Relaxed surfaces of ScZrP2 (P4/mmm)

Miller indices refer to the conventional cell with roughly a = 3.7 Å, c = 5.3 Å. A slab's termination, or an adsorbate's site, needn't be the most stable one. Unless it was free, the lattice is the bulk crystal's, which may come from another functional.

A (110) slab (12 P, 6 Sc and 6 Zr atoms), relaxed in r2SCAN:
24
Lattice="5.2882 0 0 0 5.3016 0 0 0 28.2541" pbc="T T F"
P 0 0 7.396
P 2.644 2.651 7.384
Sc 0 2.651 7.603
Zr 2.644 0 7.671
Sc 0 0 10.132
Zr 2.644 2.651 10.136
P 2.644 0 10.161
P 0 2.651 10.167
P 0 0 12.792
Zr 2.644 0 12.764
Sc 0 2.651 12.81
P 2.644 2.651 12.807
Sc 0 0 15.444
P 2.644 0 15.447
P 0 2.651 15.462
Zr 2.644 2.651 15.49
P 0 0 18.087
Zr 2.644 0 18.118
Sc 0 2.651 18.123
P 2.644 2.651 18.093
Zr 2.644 2.651 20.583
Sc 0 0 20.651
P 2.644 0 20.87
P 0 2.651 20.858

A (001) slab (6 P, 3 Sc and 3 Zr atoms), relaxed in r2SCAN with the first 4 atoms held:
12
Lattice="3.7488 0 0 0 3.7488 0 0 0 28.2204" pbc="T T F"
Sc 0 0 12.788
P 1.874 1.874 12.788
P 0 0 15.432
Zr 1.874 1.874 15.432
P 1.874 1.874 7.417
Sc 0 0 7.602
Zr 1.874 1.874 10.127
P 0 0 10.158
Sc 0 0 18.078
P 1.874 1.874 18.053
Zr 1.874 1.874 20.543
P 0 0 20.837
